Relaxed crystal structures

RuIrO3 (P21/m), relaxed in r2SCAN:
{"group": "P2_1/m", "cell": {"a": 10.266, "b": 3.02, "c": 16.216, "beta": 107.61}, "sites": [["Ru", "2e", 0.0623, 0.25, 0.2053], ["Ru", "2e", 0.2035, 0.25, 0.7999], ["Ru", "2e", 0.5668, 0.25, 0.2056], ["Ru", "2e", 0.6999, 0.25, 0.799], ["Ir", "2e", 0.113, 0.25, 0.9977], ["Ir", "2e", 0.38, 0.25, 0.4982], ["Ir", "2e", 0.6108, 0.25, 0.9968], ["Ir", "2e", 0.88, 0.25, 0.4981], ["O", "2e", 0.0579, 0.25, 0.8676], ["O", "2e", 0.0766, 0.25, 0.5709], ["O", "2e", 0.1797, 0.25, 0.4421], ["O", "2e", 0.1853, 0.25, 0.1258], ["O", "2e", 0.326, 0.25, 0.7263], ["O", "2e", 0.4188, 0.25, 0.2608], ["O", "2e", 0.555, 0.25, 0.8664], ["O", "2e", 0.5767, 0.25, 0.5708], ["O", "2e", 0.6797, 0.25, 0.442], ["O", "2e", 0.6871, 0.25, 0.1239], ["O", "2e", 0.8288, 0.25, 0.7283], ["O", "2e", 0.9139, 0.25, 0.2586]]}

RuIrO3 (R32), relaxed in r2SCAN:
{"group": "R32", "cell": {"a": 5.308, "c": 13.171}, "sites": [["Ru", "6c", 0, 0, 0.0936], ["Ir", "6c", 0, 0, 0.3996], ["O", "9d", 0.3123, 0, 0], ["O", "9e", 0.693, 0, 0.5]]}

RuIrO3 (P-1), relaxed in r2SCAN:
{"group": "P-1", "cell": {"a": 5.426, "b": 4.553, "c": 35.685, "alpha": 91.09, "beta": 91.26, "gamma": 89.97}, "sites": [["Ir", "2i", 0.0052, 0.1902, 0.0277], ["Ir", "2i", 0.5067, 0.1952, 0.0274], ["Ir", "2i", 0.254, 0.6753, 0.0359], ["Ir", "2i", 0.7552, 0.691, 0.036], ["Ir", "2i", 0.2566, 0.452, 0.1046], ["Ir", "2i", 0.7566, 0.9342, 0.1042], ["Ru", "2i", 0.942, 0.4532, 0.1775], ["Ru", "2i", 0.4422, 0.9523, 0.1774], ["Ru", "2i", 0.6223, 0.4622, 0.2489], ["Ru", "2i", 0.1224, 0.9635, 0.2489], ["Ir", "2i", 0.3004, 0.4736, 0.3209], ["Ir", "2i", 0.8004, 0.9735, 0.3209], ["Ru", "2i", 0.9786, 0.4853, 0.3929], ["Ru", "2i", 0.4786, 0.983, 0.3929], ["Ru", "2i", 0.659, 0.495, 0.4643], ["Ru", "2i", 0.159, 0.9945, 0.4643], ["O", "2i", 0.4743, 0.7454, 0.1274], ["O", "2i", 0.9745, 0.6481, 0.1276], ["O", "2i", 0.0275, 0.1609, 0.0833], ["O", "2i", 0.5271, 0.2209, 0.0832], ["O", "2i", 0.1472, 0.7616, 0.1995], ["O", "2i", 0.6469, 0.6497, 0.1994], ["O", "2i", 0.7308, 0.1449, 0.1564], ["O", "2i", 0.2309, 0.2538, 0.1567], ["O", "2i", 0.8295, 0.7754, 0.2708], ["O", "2i", 0.3295, 0.6569, 0.2709], ["O", "2i", 0.4175, 0.1517, 0.2273], ["O", "2i", 0.9173, 0.2673, 0.2273], ["O", "2i", 0.5061, 0.7865, 0.3427], ["O", "2i", 1.0061, 0.6669, 0.3428], ["O", "2i", 0.0945, 0.1609, 0.299], ["O", "2i", 0.5946, 0.2798, 0.299], ["O", "2i", 0.183, 0.7948, 0.4142], ["O", "2i", 0.6829, 0.6798, 0.4142], ["O", "2i", 0.7717, 0.1717, 0.371], ["O", "2i", 0.2717, 0.2901, 0.371], ["O", "2i", 0.8642, 0.8046, 0.4858], ["O", "2i", 0.3641, 0.6912, 0.4858], ["O", "2i", 0.4543, 0.1843, 0.4426], ["O", "2i", 0.9543, 0.2987, 0.4425]]}

RuIrO3 (P1), relaxed in r2SCAN:
{"group": "P1", "cell": {"a": 4.507, "b": 6.21, "c": 63.01, "alpha": 90.02, "beta": 90.39, "gamma": 90.3}, "sites": [["Ru", "1a", 0, 0, 0], ["Ru", "1a", 0.0075, 0.4973, 0.1427], ["Ru", "1a", 0.0075, 0.9973, 0.1427], ["Ru", "1a", 0.0181, 0.4977, 0.2143], ["Ru", "1a", 0.0182, 0.9977, 0.2143], ["Ru", "1a", 0.019, 0.0007, 0.2852], ["Ru", "1a", 0.019, 0.5007, 0.2852], ["Ru", "1a", 0.0296, 0.4996, 0.3568], ["Ru", "1a", 0.0296, 0.9996, 0.3568], ["Ru", "1a", 0.0423, 0.0017, 0.4992], ["Ru", "1a", 0.0423, 0.5017, 0.4992], ["Ru", "1a", 0.0549, 0.0011, 0.6417], ["Ru", "1a", 0.0548, 0.5011, 0.6417], ["Ru", "1a", 0.0649, 0.003, 0.7133], ["Ru", "1a", 0.065, 0.5031, 0.7133], ["Ru", "1a", 0.5004, 0.2477, 0.0357], ["Ru", "1a", 0.5001, 0.7477, 0.0357], ["Ru", "1a", 0.504, 0.2495, 0.1073], ["Ru", "1a", 0.504, 0.7495, 0.1073], ["Ru", "1a", 0.5186, 0.2493, 0.2498], ["Ru", "1a", 0.5186, 0.7493, 0.2498], ["Ru", "1a", 0.533, 0.2519, 0.3922], ["Ru", "1a", 0.533, 0.7519, 0.3922], ["Ru", "1a", 0.5359, 0.2505, 0.4638], ["Ru", "1a", 0.5359, 0.7505, 0.4638], ["Ru", "1a", 0.5486, 0.2532, 0.5347], ["Ru", "1a", 0.5486, 0.7532, 0.5347], ["Ru", "1a", 0.5516, 0.2533, 0.6063], ["Ru", "1a", 0.5515, 0.7533, 0.6063], ["Ru", "1a", 0.5702, 0.2519, 0.7489], ["Ru", "1a", 0.571, 0.7502, 0.749], ["Ru", "1a", 0.9989, 0.5001, 0.0001], ["Ir", "1a", 0.0027, 0.4986, 0.0715], ["Ir", "1a", 0.0027, 0.9986, 0.0715], ["Ir", "1a", 0.0044, 0.2839, 0.89], ["Ir", "1a", 0.0251, 0.7361, 0.893], ["Ir", "1a", 0.0343, 0.0011, 0.428], ["Ir", "1a", 0.0343, 0.5011, 0.428], ["Ir", "1a", 0.0502, 0.0025, 0.5704], ["Ir", "1a", 0.0502, 0.5025, 0.5704], ["Ir", "1a", 0.0784, 0.5004, 0.7852], ["Ir", "1a", 0.0804, 0.0024, 0.7843], ["Ir", "1a", 0.1589, 0.013, 0.9233], ["Ir", "1a", 0.176, 0.4818, 0.9245], ["Ir", "1a", 0.232, 0.0256, 0.8238], ["Ir", "1a", 0.2533, 0.4756, 0.8251], ["Ir", "1a", 0.3781, 0.7619, 0.8562], ["Ir", "1a", 0.4019, 0.2102, 0.8596], ["Ir", "1a", 0.5031, 0.251, 0.9641], ["Ir", "1a", 0.5036, 0.751, 0.9639], ["Ir", "1a", 0.5129, 0.2483, 0.1786], ["Ir", "1a", 0.513, 0.7483, 0.1786], ["Ir", "1a", 0.5154, 0.5144, 0.89], ["Ir", "1a", 0.5242, 0.2502, 0.321], ["Ir", "1a", 0.5242, 0.7502, 0.321], ["Ir", "1a", 0.5453, 0.9779, 0.8932], ["Ir", "1a", 0.5604, 0.7522, 0.6775], ["Ir", "1a", 0.5605, 0.2522, 0.6775], ["Ir", "1a", 0.6685, 0.2606, 0.9241], ["Ir", "1a", 0.6789, 0.7164, 0.9261], ["Ir", "1a", 0.7257, 0.78, 0.8237], ["Ir", "1a", 0.7433, 0.2439, 0.8257], ["Ir", "1a", 0.8641, 0.5237, 0.856], ["Ir", "1a", 0.8876, 0.9755, 0.8587], ["O", "1a", 0.1955, 0.7491, 0.0578], ["O", "1a", 0.1956, 0.2491, 0.0578], ["O", "1a", 0.2024, 0.2491, 0.129], ["O", "1a", 0.2025, 0.7491, 0.129], ["O", "1a", 0.2034, 0.7502, 0.9881], ["O", "1a", 0.2054, 0.2497, 0.9881], ["O", "1a", 0.2075, 0.2484, 0.2004], ["O", "1a", 0.2075, 0.7484, 0.2004], ["O", "1a", 0.2137, 0.25, 0.2715], ["O", "1a", 0.2137, 0.75, 0.2715], ["O", "1a", 0.2194, 0.2502, 0.3429], ["O", "1a", 0.2194, 0.7502, 0.3429], ["O", "1a", 0.2255, 0.2515, 0.4142], ["O", "1a", 0.2256, 0.7515, 0.4142], ["O", "1a", 0.2352, 0.2515, 0.4853], ["O", "1a", 0.2351, 0.7515, 0.4853], ["O", "1a", 0.2414, 0.253, 0.5566], ["O", "1a", 0.2413, 0.753, 0.5566], ["O", "1a", 0.2471, 0.4983, 0.9552], ["O", "1a", 0.2499, 0.253, 0.6279], ["O", "1a", 0.25, 0.753, 0.6279], ["O", "1a", 0.2577, 0.2533, 0.6996], ["O", "1a", 0.2577, 0.7534, 0.6996], ["O", "1a", 0.26, 0.0017, 0.9536], ["O", "1a", 0.293, 0.2531, 0.7728], ["O", "1a", 0.2942, 0.7506, 0.7731], ["O", "1a", 0.2982, 0.4986, 0.0224], ["O", "1a", 0.2979, 0.9988, 0.0225], ["O", "1a", 0.311, 0.4988, 0.0935], ["O", "1a", 0.3111, 0.9987, 0.0935], ["O", "1a", 0.319, 0.4978, 0.1647], ["O", "1a", 0.319, 0.9978, 0.1647], ["O", "1a", 0.3232, 0.498, 0.2359], ["O", "1a", 0.3232, 0.998, 0.2359], ["O", "1a", 0.3303, 0.4996, 0.3071], ["O", "1a", 0.3304, 0.9996, 0.3071], ["O", "1a", 0.3356, 0, 0.3785], ["O", "1a", 0.3356, 0.5, 0.3785], ["O", "1a", 0.3438, 0.0001, 0.4499], ["O", "1a", 0.3438, 0.5001, 0.4499], ["O", "1a", 0.3513, 0.0016, 0.5209], ["O", "1a", 0.3513, 0.5016, 0.5209], ["O", "1a", 0.3591, 0.0024, 0.5924], ["O", "1a", 0.3591, 0.5024, 0.5924], ["O", "1a", 0.3629, 0.0017, 0.7356], ["O", "1a", 0.3636, 0.5021, 0.7355], ["O", "1a", 0.3656, 0.0017, 0.6637], ["O", "1a", 0.3656, 0.5017, 0.6637], ["O", "1a", 0.6954, 0.9984, 0.0494], ["O", "1a", 0.6955, 0.4983, 0.0494], ["O", "1a", 0.7018, 0.4986, 0.1211], ["O", "1a", 0.7018, 0.9986, 0.1211], ["O", "1a", 0.7068, 0.4988, 0.1924], ["O", "1a", 0.7068, 0.9988, 0.1924], ["O", "1a", 0.7141, 0.0005, 0.2637], ["O", "1a", 0.7141, 0.5005, 0.2637], ["O", "1a", 0.714, 0.5023, 0.9764], ["O", "1a", 0.7181, 0.0009, 0.3349], ["O", "1a", 0.7181, 0.5009, 0.3349], ["O", "1a", 0.7218, 0.0001, 0.9755], ["O", "1a", 0.7254, 0.0022, 0.4061], ["O", "1a", 0.7254, 0.5022, 0.4061], ["O", "1a", 0.7332, 0.002, 0.4776], ["O", "1a", 0.7332, 0.502, 0.4776], ["O", "1a", 0.7406, 0.0034, 0.5486], ["O", "1a", 0.7406, 0.5034, 0.5486], ["O", "1a", 0.7492, 0.0025, 0.62], ["O", "1a", 0.7492, 0.5025, 0.62], ["O", "1a", 0.7561, 0.0026, 0.6912], ["O", "1a", 0.756, 0.5026, 0.6912], ["O", "1a", 0.7774, 0.0022, 0.7608], ["O", "1a", 0.7821, 0.5013, 0.7608], ["O", "1a", 0.7943, 0.2476, 0.0135], ["O", "1a", 0.7947, 0.7484, 0.0134], ["O", "1a", 0.8104, 0.748, 0.0853], ["O", "1a", 0.8105, 0.248, 0.0853], ["O", "1a", 0.8177, 0.2473, 0.1566], ["O", "1a", 0.8177, 0.7473, 0.1566], ["O", "1a", 0.8235, 0.2485, 0.2281], ["O", "1a", 0.8235, 0.7485, 0.2281], ["O", "1a", 0.8285, 0.2498, 0.7945], ["O", "1a", 0.8295, 0.2503, 0.2991], ["O", "1a", 0.8295, 0.7503, 0.2991], ["O", "1a", 0.8348, 0.2506, 0.3706], ["O", "1a", 0.8348, 0.7506, 0.3706], ["O", "1a", 0.8376, 0.7513, 0.7943], ["O", "1a", 0.8431, 0.2508, 0.4419], ["O", "1a", 0.8431, 0.7508, 0.4419], ["O", "1a", 0.8494, 0.2521, 0.5131], ["O", "1a", 0.8494, 0.7521, 0.5131], ["O", "1a", 0.8589, 0.252, 0.5843], ["O", "1a", 0.8588, 0.752, 0.5843], ["O", "1a", 0.8647, 0.251, 0.6555], ["O", "1a", 0.8648, 0.2513, 0.7266], ["O", "1a", 0.8647, 0.751, 0.6555], ["O", "1a", 0.865, 0.7515, 0.7265]]}

Ru2IrO6 (Pnnm), relaxed in r2SCAN:
{"group": "Pnnm", "cell": {"a": 13.485, "b": 4.484, "c": 3.13}, "sites": [["Ir", "2a", 0, 0, 0], ["Ru", "4g", 0.3328, -0.0016, 0], ["O", "4g", 0.1028, 0.3074, 0], ["O", "4g", 0.4357, 0.3079, 0], ["O", "4g", 0.7689, 0.3055, 0]]}

RuIrO3 (Pm), relaxed in r2SCAN:
{"group": "Pm", "cell": {"a": 4.515, "b": 3.093, "c": 55.056, "beta": 89.71}, "sites": [["Ir", "1a", 0, 0, 0], ["Ru", "1b", 0.5032, 0.5, 0.0407], ["Ru", "1a", 0.0014, 0, 0.0812], ["Ru", "1b", 0.502, 0.5, 0.1216], ["Ir", "1a", -0.0042, 0, 0.1626], ["Ru", "1b", 0.4896, 0.5, 0.2037], ["Ru", "1a", -0.01, 0, 0.2442], ["Ru", "1b", 0.4906, 0.5, 0.2846], ["Ir", "1a", -0.016, 0, 0.3257], ["Ru", "1b", 0.4781, 0.5, 0.3668], ["Ru", "1a", -0.0243, 0, 0.407], ["Ir", "1b", 0.4765, 0.5, 0.4481], ["Ru", "1a", -0.022, 0, 0.4891], ["Ru", "1b", 0.4724, 0.5, 0.5296], ["Ru", "1a", -0.033, 0, 0.5701], ["Ir", "1b", 0.4682, 0.5, 0.6112], ["Ru", "1a", -0.0307, 0, 0.6522], ["Ru", "1b", 0.4637, 0.5, 0.6926], ["Ru", "1a", -0.0397, 0, 0.733], ["Ir", "1b", 0.4519, 0.5, 0.7738], ["Ir", "1a", 0.6254, 0, 0.829], ["Ir", "1b", 0.124, 0.5, 0.8296], ["Ir", "1a", -0.0184, 0, 0.8666], ["Ir", "1b", 0.473, 0.5, 0.8669], ["Ir", "1a", 0.32, 0, 0.9067], ["Ir", "1b", 0.8127, 0.5, 0.9074], ["Ir", "1a", 0.673, 0, 0.9443], ["Ir", "1b", 0.1689, 0.5, 0.9448], ["O", "1a", 0.6754, 0, 0.9781], ["O", "1b", 0.1678, 0.5, 0.9812], ["O", "1b", 0.8271, 0.5, 0.0174], ["O", "1a", 0.3214, 0, 0.024], ["O", "1a", 0.6916, 0, 0.057], ["O", "1b", 0.1937, 0.5, 0.0649], ["O", "1b", 0.8069, 0.5, 0.0973], ["O", "1a", 0.3074, 0, 0.1058], ["O", "1a", 0.6908, 0, 0.1378], ["O", "1b", 0.1898, 0.5, 0.1466], ["O", "1b", 0.8014, 0.5, 0.1786], ["O", "1a", 0.3002, 0, 0.1875], ["O", "1a", 0.6861, 0, 0.2194], ["O", "1b", 0.1865, 0.5, 0.2282], ["O", "1b", 0.7934, 0.5, 0.2601], ["O", "1a", 0.294, 0, 0.269], ["O", "1a", 0.6802, 0, 0.3008], ["O", "1b", 0.179, 0.5, 0.3098], ["O", "1b", 0.7896, 0.5, 0.3417], ["O", "1a", 0.288, 0, 0.3506], ["O", "1a", 0.6738, 0, 0.3825], ["O", "1b", 0.1733, 0.5, 0.3912], ["O", "1b", 0.7835, 0.5, 0.4232], ["O", "1a", 0.284, 0, 0.4321], ["O", "1a", 0.6695, 0, 0.464], ["O", "1b", 0.1697, 0.5, 0.473], ["O", "1b", 0.7794, 0.5, 0.5048], ["O", "1a", 0.2777, 0, 0.5136], ["O", "1a", 0.6671, 0, 0.5456], ["O", "1b", 0.1655, 0.5, 0.5544], ["O", "1b", 0.7757, 0.5, 0.5863], ["O", "1a", 0.2757, 0, 0.5952], ["O", "1a", 0.6604, 0, 0.6272], ["O", "1b", 0.1602, 0.5, 0.636], ["O", "1b", 0.7727, 0.5, 0.668], ["O", "1a", 0.2711, 0, 0.6765], ["O", "1a", 0.654, 0, 0.7089], ["O", "1b", 0.151, 0.5, 0.7168], ["O", "1b", 0.7771, 0.5, 0.7499], ["O", "1a", 0.2817, 0, 0.7563], ["O", "1a", 0.6187, 0, 0.7925], ["O", "1b", 0.1289, 0.5, 0.7958]]}

RuIrO3 (P-1), relaxed in r2SCAN:
{"group": "P-1", "cell": {"a": 5.417, "b": 4.599, "c": 26.442, "alpha": 88.5, "beta": 93.36, "gamma": 89.99}, "sites": [["Ir", "2i", 0.0108, 0.8162, 0.0378], ["Ir", "2i", 0.5101, 0.8213, 0.0376], ["Ir", "2i", 0.7643, 0.3211, 0.0453], ["Ir", "2i", 0.2623, 0.3236, 0.0452], ["Ir", "2i", 0.0392, 0.5483, 0.161], ["Ir", "2i", 0.5391, 0.0547, 0.1611], ["Ru", "2i", 0.7524, 0.5398, 0.2593], ["Ru", "2i", 0.252, 0.0332, 0.2592], ["Ru", "2i", 0.4524, 0.5219, 0.3557], ["Ru", "2i", 0.9524, 0.0215, 0.3558], ["Ru", "2i", 0.151, 0.5074, 0.4519], ["Ru", "2i", 0.6509, 0.0071, 0.4519], ["O", "2i", 0.025, 0.8228, 0.1077], ["O", "2i", 0.5246, 0.8031, 0.1072], ["O", "2i", 0.2755, 0.8301, 0.1945], ["O", "2i", 0.7755, 0.7624, 0.1945], ["O", "2i", 0.7878, 0.3007, 0.1248], ["O", "2i", 0.2912, 0.3193, 0.1248], ["O", "2i", 0.9688, 0.8314, 0.2892], ["O", "2i", 0.4685, 0.7323, 0.2891], ["O", "2i", 0.5299, 0.2511, 0.228], ["O", "2i", 0.0295, 0.3305, 0.2281], ["O", "2i", 0.664, 0.8225, 0.3847], ["O", "2i", 0.164, 0.7123, 0.3847], ["O", "2i", 0.2398, 0.2232, 0.3259], ["O", "2i", 0.7398, 0.3291, 0.3259], ["O", "2i", 0.3611, 0.8096, 0.4808], ["O", "2i", 0.8611, 0.6962, 0.4808], ["O", "2i", 0.9407, 0.2059, 0.4228], ["O", "2i", 0.4406, 0.3174, 0.4228]]}

Ru2IrO6 (P21/c), relaxed in r2SCAN:
{"group": "P2_1/a", "cell": {"a": 5.475, "b": 4.491, "c": 23.118, "beta": 89.18}, "sites": [["Ir", "2a", 0, 0, 0], ["Ir", "4e", 0.6621, 0.0012, 0.112], ["Ru", "4e", 0.3274, 0.0013, 0.2234], ["Ru", "4e", -0.0048, 0.0002, 0.334], ["Ru", "4e", 0.6651, 0, 0.4447], ["O", "4e", 0.2045, 0.3077, 0.0343], ["O", "4e", 0.8659, 0.3077, 0.1461], ["O", "4e", 0.5297, 0.3051, 0.2568], ["O", "4e", 0.1994, 0.304, 0.3675], ["O", "4e", 0.8692, 0.3038, 0.4783], ["O", "4e", 0.5388, 0.3037, 0.5891], ["O", "4e", 0.2084, 0.3041, 0.7001], ["O", "4e", 0.878, 0.3072, 0.8111], ["O", "4e", 0.5422, 0.3083, 0.9225]]}

RuIrO3 (P2/m), relaxed in r2SCAN:
{"group": "P2/m", "cell": {"a": 4.402, "b": 3.112, "c": 64.097, "beta": 94}, "sites": [["Ir", "1a", 0, 0, 0], ["Ir", "2m", 0.5214, 0, 0.0217], ["Ir", "2n", 0.0039, 0.5, 0.0336], ["Ir", "2n", 0.5397, 0.5, 0.0555], ["Ir", "2m", 0.005, 0, 0.0686], ["Ru", "2n", 0.6078, 0.5, 0.1079], ["Ru", "2m", 0.1397, 0, 0.143], ["Ir", "2n", 0.6738, 0.5, 0.179], ["Ru", "2m", 0.2071, 0, 0.2149], ["Ru", "2n", 0.7429, 0.5, 0.2501], ["Ir", "2m", 0.2823, 0, 0.286], ["Ru", "2n", 0.8218, 0.5, 0.3218], ["Ru", "2m", 0.3576, 0, 0.3571], ["Ir", "2n", 0.8911, 0.5, 0.3929], ["Ru", "2m", 0.4245, 0, 0.4288], ["Ru", "2n", 0.9603, 0.5, 0.4641], ["Ir", "1g", 0.5, 0, 0.5], ["O", "2n", 0.3072, 0.5, 0.0818], ["O", "2m", 0.8077, 0, 0.0952], ["O", "2m", 0.4084, 0, 0.1206], ["O", "2n", 0.9205, 0.5, 0.1302], ["O", "2n", 0.3523, 0.5, 0.1566], ["O", "2m", 0.8604, 0, 0.1656], ["O", "2m", 0.4881, 0, 0.1925], ["O", "2n", -0.0039, 0.5, 0.2013], ["O", "2n", 0.422, 0.5, 0.2282], ["O", "2m", 0.9309, 0, 0.2368], ["O", "2m", 0.5602, 0, 0.2637], ["O", "2n", 0.0702, 0.5, 0.2724], ["O", "2n", 0.4944, 0.5, 0.2995], ["O", "2m", 0.0043, 0, 0.3082], ["O", "2m", 0.6338, 0, 0.3352], ["O", "2n", 0.1426, 0.5, 0.3437], ["O", "2n", 0.5679, 0.5, 0.3707], ["O", "2m", 0.0755, 0, 0.3794], ["O", "2m", 0.7066, 0, 0.4065], ["O", "2n", 0.2142, 0.5, 0.4152], ["O", "2n", 0.6397, 0.5, 0.4422], ["O", "2m", 0.1483, 0, 0.4507], ["O", "2m", 0.7777, 0, 0.4777], ["O", "2n", 0.2879, 0.5, 0.4865]]}

RuIrO3 (Pm), relaxed in r2SCAN:
{"group": "Pm", "cell": {"a": 4.569, "b": 3.076, "c": 23.75, "beta": 85.94}, "sites": [["Ru", "1a", 0, 0, 0], ["Ru", "1b", 0.473, 0.5, 0.0929], ["Ir", "1a", 0.9324, 0, 0.1878], ["Ru", "1b", 0.3948, 0.5, 0.2824], ["Ru", "1a", 0.8606, 0, 0.375], ["Ir", "1b", 0.3287, 0.5, 0.4696], ["Ru", "1a", 0.7989, 0, 0.5643], ["Ru", "1b", 0.2584, 0.5, 0.6571], ["Ir", "1a", 0.3927, 0, 0.7852], ["Ir", "1b", 0.8936, 0.5, 0.7864], ["Ir", "1a", 0.7132, 0, 0.8714], ["Ir", "1b", 0.2108, 0.5, 0.8712], ["O", "1a", 0.6979, 0, 0.9498], ["O", "1b", 0.1745, 0.5, 0.9541], ["O", "1b", 0.8099, 0.5, 0.0408], ["O", "1a", 0.3005, 0, 0.0543], ["O", "1a", 0.6395, 0, 0.1322], ["O", "1b", 0.1348, 0.5, 0.1496], ["O", "1b", 0.7295, 0.5, 0.2256], ["O", "1a", 0.2214, 0, 0.2443], ["O", "1a", 0.574, 0, 0.3195], ["O", "1b", 0.0673, 0.5, 0.3379], ["O", "1b", 0.6592, 0.5, 0.4131], ["O", "1a", 0.1534, 0, 0.4318], ["O", "1a", 0.5035, 0, 0.5077], ["O", "1b", -0.0045, 0.5, 0.5254], ["O", "1b", 0.5982, 0.5, 0.603], ["O", "1a", 0.0958, 0, 0.617], ["O", "1a", 0.4059, 0, 0.7026], ["O", "1b", 0.9231, 0.5, 0.7082]]}

RuIrO3 (P21/c), relaxed in r2SCAN:
{"group": "P2_1/c", "cell": {"a": 35.796, "b": 4.513, "c": 5.445, "beta": 90.89}, "sites": [["Ru", "4e", 0.0357, 0.0001, 0.3409], ["Ru", "4e", 0.1071, 0.4997, 0.523], ["Ru", "4e", 0.1786, 0.001, 0.7036], ["Ru", "4e", 0.3225, 0.5005, 0.5591], ["Ir", "4e", 0.2506, 0.0004, 0.3815], ["Ir", "4e", 0.3958, 0.0077, 0.7434], ["Ir", "4e", 0.4616, 0.2467, 0.7468], ["Ir", "4e", 0.4741, 0.7489, 0.9958], ["O", "4e", 0.014, 0.1949, 0.6342], ["O", "4e", 0.0575, 0.695, 0.5473], ["O", "4e", 0.0856, 0.1949, 0.316], ["O", "4e", 0.1291, 0.6947, 0.2294], ["O", "4e", 0.157, 0.1941, 0.998], ["O", "4e", 0.2007, 0.6927, 0.9122], ["O", "4e", 0.2285, 0.1917, 0.6747], ["O", "4e", 0.2728, 0.6916, 0.5885], ["O", "4e", 0.3003, 0.1944, 0.3505], ["O", "4e", 0.3436, 0.6985, 0.271], ["O", "4e", 0.3722, 0.2041, 0.0235], ["O", "4e", 0.4177, 0.7232, 0.9745]]}
